Relaxed surfaces of Ba5TaHf4N10 (P4/n)

Miller indices refer to the conventional cell with roughly a = 9.2 Å, c = 8.4 Å. A slab's termination, or an adsorbate's site, needn't be the most stable one. Unless it was free, the lattice is the bulk crystal's, which may come from another functional.

A (001) slab (20 Ba, 16 Hf, 40 N and 4 Ta atoms), relaxed in r2SCAN:
80
Lattice="9.2155 0 0 0 9.2155 0 0 0 30.0445" pbc="T T F"
Ba 6.912 6.912 7.665
Ba 8.705 1.364 7.752
Ba 5.118 3.243 7.752
Ba 1.364 5.118 7.752
Ba 3.243 8.705 7.752
N 6.042 0.448 8.219
N 7.782 4.159 8.219
N 4.159 6.042 8.219
N 0.448 7.782 8.219
N 2.304 2.304 8.341
Hf 5.997 0.455 10.169
Ta 2.304 2.304 10.18
Hf 7.826 4.152 10.169
Hf 4.152 5.997 10.169
Hf 0.455 7.826 10.169
N 1.396 0.493 10.828
N 4.115 1.396 10.828
N 0.493 3.212 10.828
N 3.212 4.115 10.828
N 6.912 2.304 10.896
N 2.304 6.912 10.896
N 6.002 5.103 10.958
N 8.72 6.002 10.958
N 5.103 7.822 10.958
N 7.822 8.72 10.958
Hf 8.762 1.384 11.56
Hf 5.061 3.224 11.56
Hf 1.384 5.061 11.56
Ta 6.912 6.912 11.554
Hf 3.224 8.762 11.56
N 6.912 6.912 13.42
N 8.781 1.408 13.542
N 5.042 3.2 13.542
N 1.408 5.042 13.542
N 3.2 8.781 13.542
Ba 5.984 0.481 13.734
Ba 7.839 4.127 13.734
Ba 4.127 5.984 13.734
Ba 0.481 7.839 13.734
Ba 2.304 2.304 13.78
Ba 8.734 1.376 16.311
Ba 5.089 3.231 16.311
Ba 1.376 5.089 16.311
Ba 6.912 6.912 16.264
Ba 3.231 8.734 16.311
N 6.016 0.435 16.503
N 7.808 4.173 16.503
N 4.173 6.016 16.503
N 0.435 7.808 16.503
N 2.304 2.304 16.625
Hf 5.991 0.454 18.484
Ta 2.304 2.304 18.49
Hf 7.832 4.154 18.484
Hf 4.154 5.991 18.484
Hf 0.454 7.832 18.484
N 1.394 0.496 19.087
N 4.112 1.394 19.087
N 6.912 2.304 19.148
N 0.496 3.214 19.087
N 3.214 4.112 19.087
N 2.304 6.912 19.148
N 6.004 5.101 19.217
N 8.722 6.004 19.217
N 5.101 7.82 19.217
N 7.82 8.722 19.217
Hf 8.76 1.389 19.875
Hf 5.063 3.218 19.875
Hf 1.389 5.063 19.875
Ta 6.912 6.912 19.865
Hf 3.218 8.76 19.875
N 6.912 6.912 21.704
N 8.767 1.434 21.826
N 5.056 3.174 21.826
N 1.434 5.056 21.826
N 3.174 8.767 21.826
Ba 5.972 0.51 22.293
Ba 7.851 4.098 22.293
Ba 4.098 5.972 22.293
Ba 0.51 7.851 22.293
Ba 2.304 2.304 22.38

A (001) slab with Ba2 beyond the crystal's formula (42 Ba, 32 Hf, 80 N and 8 Ta atoms), relaxed in r2SCAN:
162
Lattice="9.2155 0 0 0 18.4309 0 0 0 34.9995" pbc="T T F"
Ba 0.483 12.467 7.892
Ba 1.272 0.494 10.229
Ba 6.9 2.4 10.163
Ba 3.155 4.006 10.24
Ba 8.748 6.008 10.235
Ba 5.147 7.597 10.184
Ba 6.773 11.187 10.155
Ba 5.028 17.238 10.193
Ba 1.65 9.586 10.282
Ba 3.446 13.525 10.258
Ba 8.52 15.369 10.269
N 0.456 12.366 10.453
N 4.174 1.453 10.741
N 0.471 3.173 10.742
N 6.074 5.046 10.749
N 7.653 8.612 10.71
N 4.191 10.547 10.701
N 5.957 14.43 10.696
N 7.797 18.03 10.721
N 2.31 6.862 10.849
N 2.39 16.245 10.818
Hf 0.454 12.43 12.465
Hf 7.802 8.714 12.649
Hf 4.156 10.58 12.643
Hf 5.992 14.314 12.636
Ta 2.32 16.162 12.649
Hf 4.155 1.403 12.694
Hf 0.459 3.219 12.695
Hf 6.005 5.055 12.703
Ta 2.307 6.885 12.691
Hf 7.821 18.004 12.676
N 1.396 14.302 13.165
N 4.118 6.002 13.34
N 0.482 7.808 13.301
N 3.195 8.719 13.317
N 8.714 10.621 13.285
N 2.273 11.517 13.256
N 7.846 13.327 13.307
N 4.107 15.225 13.33
N 0.5 17.043 13.293
N 2.308 2.311 13.424
N 1.399 5.096 13.356
N 5.101 12.432 13.381
N 6.925 16.134 13.385
N 3.221 17.951 13.354
N 6.003 0.503 13.473
N 8.724 1.398 13.477
N 5.106 3.218 13.492
N 7.828 4.112 13.485
N 6.903 6.9 13.459
N 6.003 9.705 13.451
Hf 1.361 9.677 13.989
Ta 6.923 11.525 13.959
Hf 3.205 13.359 13.974
Hf 8.781 15.193 13.983
Hf 1.387 0.458 14.063
Ta 6.916 2.309 14.075
Hf 3.228 4.16 14.083
Hf 8.764 5.989 14.078
Hf 5.05 7.83 14.066
Hf 5.066 17.051 14.054
N 6.946 11.539 15.825
N 6.919 2.306 15.939
N 1.403 0.427 16.043
N 5.024 7.82 16.05
N 1.377 9.681 15.973
N 3.175 13.359 15.956
N 8.804 15.192 15.964
N 5.053 17.011 16.033
N 3.202 4.192 16.067
N 8.793 6.03 16.058
Ba 4.128 1.377 16.228
Ba 7.833 8.732 16.225
Ba 4.129 10.594 16.186
Ba 0.478 12.442 16.165
Ba 5.979 14.292 16.174
Ba 2.311 16.121 16.239
Ba 7.847 17.937 16.208
Ba 0.483 3.242 16.256
Ba 5.988 5.1 16.256
Ba 2.292 6.927 16.297
Ba 6.924 11.504 18.703
Ba 3.228 13.331 18.743
Ba 8.733 15.189 18.743
Ba 1.369 0.494 18.792
Ba 6.904 2.31 18.76
Ba 3.236 4.138 18.825
Ba 8.737 5.989 18.835
Ba 5.086 7.837 18.814
Ba 1.383 9.699 18.775
Ba 5.087 17.054 18.772
N 4.191 10.611 18.95
N 0.423 12.401 18.941
N 6.013 14.239 18.933
N 4.162 1.42 18.967
N 0.411 3.239 19.035
N 6.041 5.072 19.044
N 7.838 8.75 19.027
N 7.812 18.004 18.956
N 2.297 16.125 19.06
N 2.269 6.892 19.175
Hf 4.149 1.38 20.946
Hf 4.165 10.601 20.934
Hf 0.451 12.442 20.922
Hf 5.988 14.271 20.916
Ta 2.299 16.122 20.925
Hf 7.829 17.973 20.937
Hf 0.435 3.238 21.017
Hf 6.011 5.072 21.025
Ta 2.292 6.906 21.04
Hf 7.855 8.754 21.011
N 3.213 8.726 21.548
N 2.313 11.531 21.541
N 1.388 14.319 21.514
N 4.109 15.213 21.507
N 0.492 17.033 21.523
N 3.212 17.928 21.526
N 5.994 0.48 21.645
N 2.29 2.297 21.615
N 4.114 5.999 21.619
N 7.816 13.335 21.644
N 6.908 16.119 21.576
N 8.715 1.388 21.706
N 5.108 3.206 21.67
N 1.369 5.104 21.692
N 6.942 6.914 21.744
N 0.502 7.81 21.714
N 6.021 9.712 21.683
N 8.734 10.623 21.698
N 5.097 12.428 21.659
N 7.819 4.128 21.834
Hf 1.394 0.427 22.323
Ta 6.909 11.546 22.308
Hf 3.211 13.376 22.296
Hf 8.757 15.212 22.305
Hf 5.061 17.028 22.305
Ta 6.895 2.269 22.35
Hf 3.224 4.117 22.363
Hf 5.059 7.851 22.356
Hf 1.414 9.717 22.35
Hf 8.761 6.001 22.534
N 6.825 2.186 24.182
N 6.906 11.569 24.151
N 1.418 0.401 24.278
N 3.259 4.001 24.303
N 5.024 7.884 24.299
N 1.563 9.819 24.289
N 3.142 13.384 24.25
N 8.745 15.258 24.258
N 5.041 16.978 24.258
N 8.759 6.065 24.547
Ba 0.696 3.062 24.73
Ba 5.769 4.906 24.741
Ba 7.566 8.845 24.718
Ba 4.188 1.193 24.806
Ba 2.443 7.244 24.844
Ba 4.068 10.834 24.816
Ba 0.468 12.423 24.765
Ba 6.061 14.425 24.759
Ba 2.316 16.031 24.836
Ba 7.944 17.937 24.771
Ba 8.733 5.964 27.107

A (001) slab with Ba5Hf4N8Ta beyond the crystal's formula (40 Ba, 32 Hf, 78 N and 8 Ta atoms), relaxed in r2SCAN:
158
Lattice="9.2155 0 0 0 18.4309 0 0 0 30.0445" pbc="T T F"
Ba 6.687 1.839 7.477
Ba 1.803 0.304 7.604
Ba 3.515 4.394 7.65
Ba 8.394 6.177 7.609
Ba 4.987 8.109 7.711
Ba 6.913 11.646 7.651
Ba 3.118 13.165 7.723
Ba 5.173 16.669 7.679
Ba 1.225 9.66 7.755
Ba 8.797 15.233 7.754
N 4.16 1.417 8.181
N 5.963 5.193 8.198
N 7.797 8.764 8.226
N 0.463 12.376 8.238
N 7.65 17.858 8.184
N 2.381 6.982 8.325
N 4.183 10.681 8.251
N 6.098 14.23 8.251
N 2.323 16.114 8.329
Hf 4.147 1.392 10.142
Hf 7.81 17.953 10.131
Hf 5.997 5.088 10.152
Ta 2.312 6.925 10.162
Hf 7.816 8.767 10.187
Hf 4.154 10.62 10.206
Hf 0.457 12.428 10.194
Hf 6.015 14.26 10.207
Ta 2.316 16.116 10.177
Hf 0.446 3.21 10.258
N 1.393 5.082 10.766
N 4.113 6.001 10.827
N 0.496 7.824 10.807
N 3.216 8.725 10.833
N 1.403 14.316 10.819
N 4.127 15.222 10.82
N 0.489 17.026 10.777
N 3.202 17.943 10.795
N 5.995 0.503 10.912
N 8.715 1.399 10.916
N 2.281 2.301 10.866
N 5.093 3.222 10.912
N 7.833 4.112 10.919
N 6.919 6.911 10.906
N 2.306 11.527 10.925
N 6.914 16.128 10.913
N 5.999 9.71 10.977
N 8.723 10.603 10.97
N 5.108 12.432 11.003
N 7.832 13.323 10.992
Hf 1.372 0.443 11.523
Ta 6.901 2.306 11.508
Hf 3.218 4.15 11.531
Hf 8.774 5.989 11.533
Hf 5.059 17.056 11.54
Hf 5.06 7.83 11.561
Hf 1.386 9.667 11.565
Ta 6.917 11.515 11.578
Hf 3.227 13.38 11.573
Hf 8.772 15.212 11.555
N 6.899 2.301 13.374
N 6.921 11.514 13.442
N 1.397 0.424 13.51
N 3.196 4.159 13.516
N 8.794 6.004 13.518
N 5.041 7.801 13.543
N 1.408 9.645 13.546
N 8.798 15.253 13.533
N 5.039 17.039 13.525
N 3.198 13.411 13.555
Ba 4.116 1.373 13.727
Ba 5.983 5.081 13.716
Ba 7.843 8.724 13.739
Ba 4.128 10.594 13.746
Ba 0.485 12.453 13.75
Ba 5.983 14.316 13.748
Ba 7.838 17.959 13.725
Ba 0.476 3.221 13.763
Ba 2.307 6.906 13.776
Ba 2.31 16.142 13.805
Ba 6.905 2.289 16.239
Ba 1.378 0.472 16.319
Ba 3.233 4.115 16.297
Ba 8.73 5.978 16.295
Ba 5.088 7.837 16.299
Ba 1.372 9.707 16.306
Ba 6.909 11.525 16.268
Ba 3.232 13.35 16.328
Ba 8.739 15.21 16.281
Ba 5.099 17.058 16.318
N 4.176 1.392 16.52
N 0.418 3.178 16.512
N 6.017 5.02 16.489
N 7.808 8.786 16.498
N 4.174 10.63 16.502
N 0.422 12.427 16.526
N 6.02 14.272 16.528
N 7.818 18.007 16.534
N 2.294 6.917 16.603
N 2.316 16.13 16.671
Hf 4.157 1.375 18.504
Hf 0.444 3.219 18.489
Hf 5.988 5.051 18.472
Ta 2.299 6.916 18.467
Hf 7.83 8.764 18.48
Hf 4.156 10.601 18.483
Hf 0.442 12.442 18.511
Hf 5.997 14.28 18.513
Ta 2.314 16.125 18.537
Hf 7.843 17.988 18.521
N 4.108 5.999 19.041
N 2.301 2.303 19.132
N 1.384 5.108 19.053
N 6.91 6.904 19.12
N 0.493 7.828 19.074
N 3.216 8.721 19.068
N 2.297 11.52 19.139
N 1.382 14.319 19.126
N 4.123 15.209 19.133
N 0.5 17.032 19.128
N 3.22 17.928 19.133
N 6.014 0.488 19.249
N 5.089 3.209 19.225
N 7.813 4.115 19.226
N 6 9.706 19.212
N 8.719 10.607 19.237
N 5.103 12.43 19.217
N 6.934 16.13 19.179
N 8.726 1.404 19.267
N 7.823 13.349 19.279
Hf 3.201 4.171 19.837
Hf 5.062 7.811 19.839
Hf 8.769 15.221 19.787
Hf 1.406 0.478 19.913
Ta 6.9 2.315 19.868
Hf 8.759 6.003 19.85
Hf 1.399 9.664 19.858
Ta 6.903 11.506 19.882
Hf 3.219 13.343 19.892
Hf 5.069 17.039 19.903
N 6.892 2.317 21.716
N 6.835 11.448 21.72
N 3.117 4.201 21.793
N 8.752 6.054 21.807
N 5.032 7.75 21.794
N 1.418 9.667 21.819
N 3.253 13.238 21.846
N 1.566 0.573 21.861
N 5.056 17.014 21.863
Ba 0.419 3.198 22.29
Ba 6.097 5.266 22.321
Ba 7.99 8.771 22.29
Ba 4.228 10.322 22.333
Ba 4.043 1.762 22.366
Ba 2.303 6.785 22.394
Ba 0.822 12.254 22.436
Ba 5.701 14.037 22.395
Ba 7.412 18.127 22.44
Ba 2.529 16.592 22.568

A (001) slab with Ba4 beyond the crystal's formula (44 Ba, 32 Hf, 80 N and 8 Ta atoms), relaxed in r2SCAN:
164
Lattice="13.0326 0 0 0 13.0326 0 0 0 34.9995" pbc="T T F"
Ba 4.438 9.123 7.909
Ba 8.595 10.426 7.909
Ba 10.041 0.087 10.219
Ba 0.749 1.402 10.221
Ba 4.619 2.755 10.173
Ba 8.414 3.761 10.173
Ba 12.284 5.115 10.221
Ba 2.991 6.429 10.219
Ba 7.178 7.532 10.273
Ba 11.243 8.992 10.3
Ba 1.79 10.557 10.3
Ba 5.854 12.017 10.273
N 4.453 9.017 10.502
N 8.58 10.532 10.502
N 7.115 1.44 10.733
N 11.145 2.611 10.743
N 1.888 3.906 10.743
N 5.917 5.077 10.733
N 0.625 7.783 10.746
N 12.408 11.766 10.746
N 3.212 0.09 10.854
N 9.821 6.426 10.854
Hf 4.542 9.103 12.495
Hf 8.491 10.446 12.495
Ta 3.247 0.027 12.69
Hf 7.164 1.335 12.677
Hf 11.094 2.612 12.698
Hf 1.938 3.904 12.698
Hf 5.869 5.181 12.677
Ta 9.786 6.489 12.69
Hf 0.649 7.806 12.689
Hf 12.384 11.743 12.689
N 9.134 8.46 13.211
N 6.516 9.774 13.16
N 3.898 11.089 13.211
N 5.177 0.633 13.336
N 7.856 5.884 13.336
N 5.179 7.169 13.343
N 7.854 12.38 13.343
N 2.604 1.924 13.375
N 9.139 1.927 13.444
N 3.894 4.589 13.444
N 10.429 4.592 13.375
N 11.687 7.159 13.353
N 2.641 8.438 13.379
N 0 9.774 13.397
N 10.391 11.111 13.379
N 1.346 12.39 13.353
N 11.692 0.635 13.464
N 0 3.258 13.463
N 6.516 3.258 13.473
N 1.341 5.881 13.464
Ta 3.269 6.523 14.009
Hf 7.168 7.846 13.963
Hf 11.057 9.128 14.024
Hf 1.976 10.421 14.024
Hf 5.864 11.703 13.963
Ta 9.764 13.026 14.009
Hf 0.653 1.29 14.085
Hf 4.55 2.598 14.071
Hf 8.483 3.919 14.071
Hf 12.38 5.226 14.085
N 3.281 6.544 15.875
N 7.189 7.878 15.948
N 5.844 11.67 15.948
N 9.752 13.005 15.875
N 11.054 9.104 16.007
N 1.979 10.445 16.007
N 0.682 1.27 16.066
N 4.548 2.562 16.05
N 8.484 3.954 16.05
N 12.35 5.247 16.066
Ba 7.142 1.304 16.196
Ba 11.084 2.623 16.219
Ba 1.949 3.893 16.219
Ba 5.89 5.213 16.196
Ba 0.626 7.847 16.239
Ba 4.568 9.137 16.19
Ba 8.464 10.412 16.19
Ba 12.407 11.702 16.239
Ba 9.768 6.532 16.267
Ba 3.265 13.017 16.267
Ba 3.252 6.532 18.733
Ba 9.781 13.017 18.733
Ba 0.626 1.304 18.804
Ba 4.567 2.623 18.781
Ba 8.465 3.893 18.781
Ba 12.407 5.213 18.804
Ba 7.142 7.847 18.761
Ba 11.085 9.137 18.81
Ba 1.948 10.412 18.81
Ba 5.89 11.702 18.761
N 7.199 1.27 18.933
N 11.065 2.562 18.949
N 1.968 3.954 18.949
N 5.834 5.247 18.933
N 4.537 9.104 18.992
N 8.495 10.445 18.992
N 9.797 6.544 19.124
N 0.672 7.878 19.051
N 12.36 11.67 19.051
N 3.235 13.005 19.124
Hf 7.169 1.29 20.914
Hf 11.066 2.598 20.929
Hf 1.967 3.919 20.929
Hf 5.864 5.226 20.914
Ta 9.785 6.523 20.991
Hf 0.652 7.846 21.037
Hf 4.541 9.128 20.975
Hf 8.492 10.421 20.975
Hf 12.381 11.703 21.037
Ta 3.248 13.026 20.991
N 5.175 0.635 21.535
N 0 3.258 21.526
N 6.516 3.258 21.537
N 7.857 5.881 21.535
N 2.623 1.927 21.556
N 9.12 1.924 21.624
N 3.912 4.592 21.624
N 10.41 4.589 21.556
N 5.171 7.159 21.647
N 9.158 8.438 21.62
N 6.516 9.774 21.602
N 3.875 11.111 21.62
N 7.862 12.39 21.647
N 11.693 0.633 21.664
N 1.34 5.884 21.664
N 11.695 7.169 21.656
N 1.337 12.38 21.656
N 2.618 8.46 21.789
N 0 9.774 21.839
N 10.415 11.089 21.789
Ta 9.763 0.027 22.31
Hf 0.648 1.335 22.323
Hf 4.578 2.612 22.302
Hf 8.455 3.904 22.302
Hf 12.385 5.181 22.323
Ta 3.27 6.489 22.31
Hf 7.165 7.806 22.31
Hf 5.867 11.743 22.31
Hf 11.058 9.103 22.504
Hf 1.974 10.446 22.504
N 9.728 0.09 24.145
N 3.304 6.426 24.145
N 0.599 1.44 24.267
N 4.628 2.611 24.256
N 8.404 3.906 24.256
N 12.434 5.077 24.267
N 7.141 7.783 24.254
N 5.892 11.766 24.254
N 10.969 9.017 24.498
N 2.064 10.532 24.498
Ba 0.662 7.532 24.727
Ba 4.726 8.992 24.7
Ba 8.306 10.557 24.7
Ba 12.371 12.017 24.727
Ba 3.525 0.087 24.78
Ba 7.265 1.402 24.778
Ba 11.135 2.755 24.827
Ba 1.898 3.761 24.827
Ba 5.768 5.115 24.778
Ba 9.508 6.429 24.78
Ba 10.954 9.123 27.091
Ba 2.078 10.426 27.091
